Relaxed structures: P63/mmc ZrNi3(10-10) on Fm-3m Cu(100)

3 cells of ZrNi3(10-10) on 10 of Cu(100), with [1-210] along [011]; the film is strained by −1.3% and −3.8% in the plane and +2.4% along its normal. The learned potential PET-MAD placed the film on the substrate, for up to three pairs of terminations. DFT then relaxed up to 6 Å on each side of the interface, with the rest of the substrate held and the rest of the film rigid, and the same atoms of each slab alone.

The interface (70 Cu, 54 Ni and 18 Zr atoms), relaxed in r2SCAN+rVV10:
142
Lattice="5.0479 0 0 0 12.6197 0 0 0 38.4" pbc="T T F"
Cu 0 2.523 6.808
Cu 2.524 2.523 6.808
Cu 0 5.047 6.808
Cu 2.524 5.047 6.808
Cu 0 7.571 6.808
Cu 2.524 7.571 6.808
Cu 0 10.095 6.808
Cu 2.524 10.095 6.808
Cu 0 12.618 6.808
Cu 2.524 12.618 6.808
Cu 1.261 1.261 8.526
Cu 3.785 1.261 8.526
Cu 1.261 3.784 8.526
Cu 3.785 3.784 8.526
Cu 1.261 6.308 8.526
Cu 3.785 6.308 8.526
Cu 1.261 8.832 8.526
Cu 3.785 8.832 8.526
Cu 1.261 11.356 8.526
Cu 3.785 11.356 8.526
Cu 0.001 0.001 10.303
Cu 2.525 0.001 10.303
Cu 0.001 2.525 10.303
Cu 2.525 2.525 10.303
Cu 0.001 5.049 10.303
Cu 2.525 5.049 10.303
Cu 0.001 7.573 10.303
Cu 2.525 7.573 10.303
Cu 0.001 10.097 10.303
Cu 2.525 10.097 10.303
Cu 1.262 1.262 12.057
Cu 3.786 1.262 12.057
Cu 1.262 3.786 12.057
Cu 3.786 3.786 12.057
Cu 1.262 6.31 12.057
Cu 3.786 6.31 12.057
Cu 1.262 8.834 12.057
Cu 3.786 8.834 12.057
Cu 1.262 11.358 12.057
Cu 3.786 11.358 12.057
Cu 0 2.522 13.796
Cu 2.524 2.521 13.797
Cu 0 5.05 13.796
Cu 2.524 5.051 13.797
Cu 0.001 7.597 13.839
Cu 2.524 7.597 13.836
Cu 0.001 10.095 13.848
Cu 0.001 12.594 13.838
Cu 2.525 12.594 13.836
Cu 2.525 10.095 13.854
Cu 1.264 1.282 15.543
Cu 3.786 1.282 15.543
Cu 1.26 3.786 15.549
Cu 3.789 3.786 15.55
Cu 1.263 6.288 15.544
Cu 3.786 6.288 15.544
Cu 1.257 8.865 15.661
Cu 3.794 8.865 15.661
Cu 1.256 11.325 15.661
Cu 3.794 11.325 15.661
Cu 0.002 0.099 17.287
Cu 2.526 0.093 17.291
Cu 0.001 2.542 17.33
Cu 2.525 2.539 17.327
Cu 0.001 5.031 17.335
Cu 2.525 5.029 17.328
Cu 0.002 7.473 17.287
Cu 2.526 7.477 17.292
Cu 2.526 10.095 17.515
Cu 0.002 10.094 17.677
Ni 1.251 3.781 19.088
Ni 3.801 3.781 19.088
Ni 1.234 8.159 19.182
Ni 3.818 8.159 19.182
Ni 1.235 12.02 19.179
Ni 3.817 12.02 19.179
Ni 0.003 1.596 19.579
Ni 0.003 5.962 19.593
Zr 2.527 1.597 20.003
Zr 2.527 5.963 20.003
Ni 0.003 10.091 20.124
Zr 2.526 10.09 20.221
Zr 0.003 3.778 21.386
Zr 0.003 7.915 21.526
Zr 0.003 12.267 21.523
Ni 2.527 3.78 21.624
Ni 2.527 7.974 21.76
Ni 2.527 12.207 21.759
Ni 1.34 1.703 22.411
Ni 3.714 1.703 22.411
Ni 1.339 5.857 22.41
Ni 3.715 5.857 22.41
Ni 1.308 10.091 22.464
Ni 3.746 10.091 22.464
Ni 1.327 3.78 23.787
Ni 3.727 3.78 23.787
Ni 1.325 7.977 23.852
Ni 3.729 7.977 23.852
Ni 1.325 12.203 23.851
Ni 3.729 12.203 23.851
Ni 2.527 1.676 24.56
Ni 2.527 5.883 24.56
Ni 2.527 10.089 24.56
Zr 0.003 1.677 24.713
Zr 0.003 5.884 24.713
Zr 0.003 10.091 24.713
Zr 2.527 3.78 26.21
Zr 2.527 7.987 26.21
Zr 2.527 12.193 26.21
Ni 0.003 3.78 26.361
Ni 0.003 7.987 26.361
Ni 0.003 12.194 26.361
Ni 1.202 1.676 27.078
Ni 3.85 1.677 27.078
Ni 1.202 5.883 27.078
Ni 3.85 5.884 27.078
Ni 1.202 10.089 27.078
Ni 3.85 10.091 27.078
Ni 1.197 3.779 28.488
Ni 3.857 3.78 28.489
Ni 1.197 7.986 28.488
Ni 3.857 7.986 28.489
Ni 1.197 12.193 28.488
Ni 3.857 12.193 28.489
Ni 0.003 1.677 29.187
Ni 0.003 5.883 29.187
Ni 0.003 10.09 29.187
Zr 2.528 1.677 29.41
Zr 2.528 5.883 29.41
Zr 2.528 10.09 29.41
Zr 0.005 3.779 30.846
Zr 0.005 7.985 30.846
Zr 0.005 12.192 30.846
Ni 2.529 3.78 31.03
Ni 2.529 7.987 31.03
Ni 2.529 12.193 31.03
Ni 1.326 1.674 31.657
Ni 3.731 1.675 31.657
Ni 1.326 5.881 31.657
Ni 3.731 5.882 31.657
Ni 1.326 10.087 31.657
Ni 3.731 10.088 31.657

The strained slab of P63/mmc ZrNi3(10-10) alone (54 Ni and 18 Zr atoms), relaxed in r2SCAN+rVV10:
72
Lattice="5.0479 0 0 0 12.6197 0 0 0 25.6" pbc="T T F"
Ni 1.228 3.779 6.517
Ni 3.83 3.779 6.517
Ni 1.228 7.986 6.517
Ni 3.83 7.986 6.517
Ni 1.228 12.192 6.517
Ni 3.83 12.192 6.517
Ni 0.005 1.676 6.985
Ni 0.005 5.883 6.985
Ni 0.005 10.089 6.985
Zr 2.529 1.676 7.459
Zr 2.529 5.882 7.459
Zr 2.529 10.089 7.459
Zr 0.005 3.779 8.76
Zr 0.005 7.986 8.76
Zr 0.005 12.192 8.76
Ni 2.529 3.779 9.079
Ni 2.529 7.986 9.078
Ni 2.529 12.192 9.078
Ni 1.328 1.676 9.78
Ni 3.731 1.676 9.78
Ni 1.328 5.883 9.78
Ni 3.731 5.883 9.78
Ni 1.328 10.089 9.78
Ni 3.731 10.089 9.78
Ni 1.322 3.779 11.168
Ni 3.737 3.779 11.168
Ni 1.322 7.986 11.168
Ni 3.737 7.986 11.168
Ni 1.322 12.192 11.168
Ni 3.737 12.192 11.168
Ni 2.529 1.675 11.902
Ni 2.529 5.882 11.902
Ni 2.529 10.088 11.902
Zr 0.006 1.677 12.055
Zr 0.006 5.883 12.055
Zr 0.006 10.09 12.055
Zr 2.529 3.779 13.552
Zr 2.529 7.986 13.552
Zr 2.529 12.192 13.552
Ni 0.005 3.78 13.703
Ni 0.005 7.986 13.703
Ni 0.005 12.193 13.703
Ni 1.205 1.675 14.42
Ni 3.853 1.677 14.42
Ni 1.205 5.882 14.42
Ni 3.853 5.883 14.42
Ni 1.205 10.089 14.42
Ni 3.853 10.09 14.42
Ni 1.199 3.779 15.831
Ni 3.859 3.779 15.831
Ni 1.199 7.985 15.831
Ni 3.859 7.986 15.831
Ni 1.199 12.192 15.831
Ni 3.859 12.192 15.831
Ni 0.005 1.676 16.529
Ni 0.005 5.882 16.529
Ni 0.005 10.089 16.529
Zr 2.53 1.676 16.752
Zr 2.53 5.883 16.752
Zr 2.53 10.089 16.752
Zr 0.008 3.778 18.189
Zr 0.008 7.984 18.189
Zr 0.008 12.191 18.189
Ni 2.531 3.779 18.372
Ni 2.531 7.986 18.372
Ni 2.531 12.192 18.372
Ni 1.328 1.673 18.999
Ni 3.733 1.675 18.999
Ni 1.328 5.88 18.999
Ni 3.733 5.881 18.999
Ni 1.328 10.086 18.999
Ni 3.733 10.088 18.999

The interface (70 Cu, 54 Ni and 18 Zr atoms), relaxed in r2SCAN+rVV10:
142
Lattice="5.0479 0 0 0 12.6197 0 0 0 38.4" pbc="T T F"
Cu 0 2.523 6.826
Cu 2.524 2.523 6.826
Cu 0 5.047 6.826
Cu 2.524 5.047 6.826
Cu 0 7.571 6.826
Cu 2.524 7.571 6.826
Cu 0 10.095 6.826
Cu 2.524 10.095 6.826
Cu 0 12.618 6.826
Cu 2.524 12.618 6.826
Cu 1.261 1.261 8.544
Cu 3.785 1.261 8.544
Cu 1.261 3.784 8.544
Cu 3.785 3.784 8.544
Cu 1.261 6.308 8.544
Cu 3.785 6.308 8.544
Cu 1.261 8.832 8.544
Cu 3.785 8.832 8.544
Cu 1.261 11.356 8.544
Cu 3.785 11.356 8.544
Cu 0.001 0.001 10.322
Cu 2.525 0.001 10.322
Cu 0.001 2.525 10.322
Cu 2.525 2.525 10.322
Cu 0.001 5.049 10.322
Cu 2.525 5.049 10.322
Cu 0.001 7.573 10.322
Cu 2.525 7.573 10.322
Cu 0.001 10.097 10.322
Cu 2.525 10.097 10.322
Cu 1.262 1.262 12.076
Cu 3.786 1.262 12.076
Cu 1.262 3.786 12.076
Cu 3.786 3.786 12.076
Cu 1.262 6.31 12.076
Cu 3.786 6.31 12.076
Cu 1.262 8.834 12.076
Cu 3.786 8.834 12.076
Cu 1.262 11.358 12.076
Cu 3.786 11.358 12.076
Cu 2.531 5.016 13.832
Cu 5.042 5.016 13.832
Cu 2.53 10.127 13.835
Cu 5.041 10.127 13.835
Cu 2.532 2.543 13.851
Cu 5.04 2.543 13.85
Cu 2.53 7.574 13.854
Cu 5.042 7.574 13.854
Cu 2.532 12.602 13.853
Cu 5.04 12.602 13.853
Cu 1.262 1.268 15.521
Cu 1.262 6.227 15.529
Cu 1.262 8.919 15.54
Cu 3.786 1.267 15.594
Cu 3.786 6.237 15.588
Cu 3.786 8.91 15.598
Cu 1.263 3.804 15.671
Cu 3.788 3.803 15.715
Cu 1.262 11.337 15.668
Cu 3.786 11.338 15.716
Cu 0.056 7.568 17.117
Cu 2.468 7.568 17.117
Cu 0.05 0.069 17.338
Cu 2.474 0.07 17.338
Cu 0.05 2.459 17.361
Cu 2.477 2.46 17.361
Cu 0.035 5.135 17.576
Cu 2.493 5.134 17.575
Cu 0.033 10.014 17.599
Cu 2.49 10.014 17.599
Ni 1.263 3.508 19.251
Ni 1.262 7.63 19.264
Zr 3.787 7.622 19.346
Ni 1.262 11.709 19.254
Zr 3.787 3.475 19.393
Zr 3.786 11.745 19.39
Ni 0.107 1.3 19.927
Ni 2.419 1.3 19.927
Ni 0.111 5.548 20.097
Ni 2.414 5.548 20.096
Ni 0.11 9.685 20.115
Ni 2.415 9.685 20.115
Ni 0.092 3.408 21.499
Ni 2.434 3.408 21.499
Ni 0.084 7.615 21.52
Ni 2.441 7.615 21.52
Ni 0.091 11.822 21.502
Ni 2.434 11.822 21.502
Ni 1.263 1.305 22.153
Zr 3.787 1.306 22.277
Ni 1.263 5.512 22.262
Zr 3.787 5.513 22.345
Ni 1.263 9.719 22.273
Zr 3.787 9.717 22.354
Zr 1.263 3.395 23.862
Zr 1.263 7.614 23.878
Zr 1.263 11.838 23.863
Ni 3.787 3.399 23.993
Ni 3.787 7.614 24.01
Ni 3.787 11.833 23.995
Ni 2.591 1.303 24.722
Ni 4.982 1.308 24.722
Ni 2.591 5.51 24.722
Ni 4.982 5.514 24.722
Ni 2.591 9.717 24.722
Ni 4.982 9.721 24.722
Ni 2.592 3.406 26.139
Ni 4.982 3.412 26.138
Ni 2.592 7.613 26.139
Ni 4.982 7.618 26.138
Ni 2.592 11.82 26.139
Ni 4.982 11.825 26.138
Ni 3.788 1.307 26.853
Ni 3.788 5.513 26.853
Ni 3.788 9.72 26.853
Zr 1.263 1.306 26.989
Zr 1.263 5.512 26.989
Zr 1.263 9.719 26.989
Zr 3.786 3.411 28.539
Zr 3.786 7.617 28.539
Zr 3.786 11.824 28.539
Ni 1.263 3.41 28.622
Ni 1.263 7.616 28.622
Ni 1.263 11.823 28.622
Ni 0.047 1.308 29.347
Ni 2.479 1.307 29.346
Ni 0.047 5.514 29.347
Ni 2.479 5.513 29.346
Ni 0.047 9.721 29.347
Ni 2.479 9.72 29.346
Ni 0.086 3.409 30.805
Ni 2.443 3.411 30.805
Ni 0.086 7.616 30.805
Ni 2.443 7.617 30.805
Ni 0.086 11.823 30.805
Ni 2.443 11.824 30.805
Ni 1.264 1.307 31.391
Ni 1.264 5.514 31.391
Ni 1.264 9.72 31.391
Zr 3.788 1.308 31.616
Zr 3.788 5.514 31.616
Zr 3.788 9.721 31.616

The strained slab of P63/mmc ZrNi3(10-10) alone (54 Ni and 18 Zr atoms), relaxed in r2SCAN+rVV10:
72
Lattice="5.0479 0 0 0 12.6197 0 0 0 25.6" pbc="T T F"
Zr 3.788 3.413 6.602
Zr 3.788 7.62 6.602
Zr 3.788 11.827 6.602
Ni 1.264 3.413 6.841
Ni 1.264 7.62 6.84
Ni 1.264 11.826 6.84
Ni 0.082 1.31 7.423
Ni 2.446 1.31 7.423
Ni 0.082 5.517 7.423
Ni 2.446 5.517 7.423
Ni 0.082 9.723 7.423
Ni 2.446 9.723 7.423
Ni 0.047 3.413 8.883
Ni 2.481 3.413 8.883
Ni 0.047 7.62 8.883
Ni 2.481 7.62 8.883
Ni 0.047 11.826 8.883
Ni 2.481 11.826 8.883
Ni 1.264 1.31 9.607
Ni 1.264 5.516 9.607
Ni 1.264 9.723 9.607
Zr 3.788 1.31 9.697
Zr 3.788 5.516 9.697
Zr 3.788 9.723 9.697
Zr 1.264 3.413 11.23
Zr 1.264 7.62 11.23
Zr 1.264 11.826 11.23
Ni 3.788 3.413 11.371
Ni 3.788 7.62 11.372
Ni 3.788 11.826 11.372
Ni 2.592 1.307 12.092
Ni 4.983 1.312 12.092
Ni 2.592 5.514 12.092
Ni 4.983 5.518 12.092
Ni 2.592 9.72 12.092
Ni 4.983 9.725 12.092
Ni 2.593 3.41 13.509
Ni 4.983 3.416 13.508
Ni 2.593 7.617 13.509
Ni 4.983 7.622 13.508
Ni 2.593 11.824 13.509
Ni 4.983 11.829 13.508
Ni 3.789 1.31 14.223
Ni 3.789 5.517 14.223
Ni 3.789 9.724 14.223
Zr 1.264 1.31 14.359
Zr 1.264 5.516 14.359
Zr 1.264 9.723 14.359
Zr 3.787 3.415 15.909
Zr 3.787 7.621 15.909
Zr 3.787 11.828 15.909
Ni 1.264 3.413 15.993
Ni 1.264 7.62 15.993
Ni 1.264 11.827 15.993
Ni 0.048 1.312 16.717
Ni 2.48 1.311 16.716
Ni 0.048 5.518 16.717
Ni 2.48 5.517 16.716
Ni 0.048 9.725 16.717
Ni 2.48 9.724 16.716
Ni 0.087 3.413 18.175
Ni 2.444 3.414 18.175
Ni 0.087 7.62 18.175
Ni 2.444 7.621 18.175
Ni 0.087 11.827 18.175
Ni 2.444 11.828 18.175
Ni 1.265 1.311 18.761
Ni 1.265 5.518 18.761
Ni 1.265 9.724 18.761
Zr 3.789 1.311 18.986
Zr 3.789 5.518 18.986
Zr 3.789 9.725 18.986
